Relaxed surfaces of PtOsAl2 (P4/mmm)

Miller indices refer to the conventional cell with roughly a = 4.2 Å, c = 3.1 Å. A slab's termination, or an adsorbate's site, needn't be the most stable one. Unless it was free, the lattice is the bulk crystal's, which may come from another functional.

A (111) slab (14 Al, 7 Os and 7 Pt atoms), relaxed in r2SCAN:
28
Lattice="5.2254 0 0 1.8622 4.8823 0 0 0 27.273" pbc="T T F"
Al 2.596 0.02 7.101
Al 0.944 2.418 7.101
Pt 0.013 0.009 7.214
Os 3.532 2.433 7.307
Al 4.312 1.151 9.313
Al 2.612 3.619 9.313
Os 1.691 1.165 9.404
Pt 5.252 3.618 9.354
Pt 3.383 2.331 11.486
Al 5.984 2.327 11.483
Al 4.307 4.762 11.483
Os 6.915 4.763 11.501
Pt 1.501 1.034 13.637
Al 4.114 1.034 13.637
Al 2.432 3.475 13.637
Os 5.045 3.475 13.637
Os 3.175 2.187 15.772
Al 5.783 2.188 15.79
Al 4.106 4.623 15.79
Pt 6.706 4.619 15.787
Os 1.311 0.903 17.869
Pt 4.837 3.332 17.919
Al 3.915 0.917 17.96
Al 2.252 3.332 17.96
Os 6.558 4.517 19.966
Pt 2.989 2.059 20.059
Al 5.631 2.048 20.172
Al 3.92 4.532 20.172

A (100) slab (8 Al, 4 Os and 4 Pt atoms), relaxed in r2SCAN with the first 8 atoms held:
16
Lattice="3.1195 0 0 0 4.1922 0 0 0 29.0525" pbc="T T F"
Pt 0 0 11.382
Al 1.56 2.096 11.382
Al 1.56 0 13.478
Os 0 2.096 13.478
Pt 0 0 15.574
Al 1.56 2.096 15.574
Al 1.56 0 17.67
Os 0 2.096 17.67
Pt 0 0 7.223
Al 1.56 2.096 7.155
Al 1.56 0 9.224
Os 0 2.096 9.335
Pt 0 0 19.727
Al 1.56 2.096 19.797
Os 0 2.096 21.776
Al 1.56 0 22.028

A (101) slab (24 Al, 12 Os and 12 Pt atoms), relaxed in r2SCAN:
48
Lattice="5.2254 0 0 0 8.3843 0 0 0 29.3957" pbc="T T F"
Al 4.228 6.288 7.293
Os 1.691 6.288 7.47
Al 2.59 0.077 8.345
Al 2.59 4.115 8.345
Pt 5.151 4.211 8.466
Pt 5.151 8.366 8.466
Al 0.881 2.096 9.55
Os 3.498 2.096 9.691
Al 0.828 6.288 9.741
Os 3.45 6.288 9.822
Pt 1.823 0.016 10.947
Al 4.454 0.003 10.917
Pt 1.823 4.176 10.947
Al 4.454 4.189 10.917
Os 0.168 2.096 12.201
Al 2.783 2.096 12.152
Os 0.166 6.288 12.226
Al 2.76 6.288 12.23
Al 1.104 0.001 13.438
Pt 3.714 0.004 13.448
Al 1.104 4.192 13.438
Pt 3.714 4.188 13.448
Os 2.048 2.096 14.676
Al 4.664 2.096 14.686
Os 2.038 6.288 14.719
Al 4.648 6.288 14.71
Pt 0.372 4.196 15.948
Pt 0.372 8.38 15.948
Al 2.982 -0.001 15.958
Al 2.982 4.193 15.958
Al 1.325 2.096 17.166
Os 3.92 2.096 17.17
Al 1.303 6.288 17.244
Os 3.918 6.288 17.194
Pt 2.263 4.208 18.449
Pt 2.263 8.368 18.449
Al 4.857 4.195 18.479
Al 4.857 8.381 18.479
Os 0.636 2.096 19.574
Al 3.257 2.096 19.655
Os 0.588 6.288 19.705
Al 3.205 6.288 19.846
Pt 4.16 0.019 20.929
Pt 4.16 4.174 20.929
Al 1.495 4.27 21.051
Al 1.495 8.307 21.051
Os 2.395 2.096 21.925
Al 5.084 2.096 22.103

A (001) slab (20 Al, 10 Os and 10 Pt atoms), relaxed in r2SCAN:
40
Lattice="5.9286 0 0 0 5.9286 0 0 0 29.9773" pbc="T T F"
Al 4.446 1.482 7.447
Al 4.446 4.446 7.447
Pt 0.096 0 8.704
Pt 2.868 2.964 8.704
Os 2.942 0 8.802
Os 0.022 2.964 8.802
Al 4.446 1.482 10.235
Al 4.446 4.446 10.235
Al 1.482 1.482 10.301
Al 1.482 4.446 10.301
Os 2.975 0 11.88
Pt 5.915 0 11.861
Pt 2.978 2.964 11.861
Os 5.918 2.964 11.88
Al 1.482 1.482 13.413
Al 4.446 1.482 13.426
Al 1.482 4.446 13.413
Al 4.446 4.446 13.426
Pt 0 0 14.989
Os 2.964 0 14.989
Os 0 2.964 14.989
Pt 2.964 2.964 14.989
Al 1.482 1.482 16.551
Al 4.446 1.482 16.565
Al 1.482 4.446 16.551
Al 4.446 4.446 16.565
Pt 0.013 0 18.116
Os 2.954 0 18.097
Os 0.011 2.964 18.097
Pt 2.951 2.964 18.116
Al 1.482 1.482 19.742
Al 4.446 1.482 19.676
Al 1.482 4.446 19.742
Al 4.446 4.446 19.676
Os 2.986 0 21.175
Os 5.907 2.964 21.175
Pt 5.832 0 21.273
Pt 3.061 2.964 21.273
Al 1.482 1.482 22.53
Al 1.482 4.446 22.53
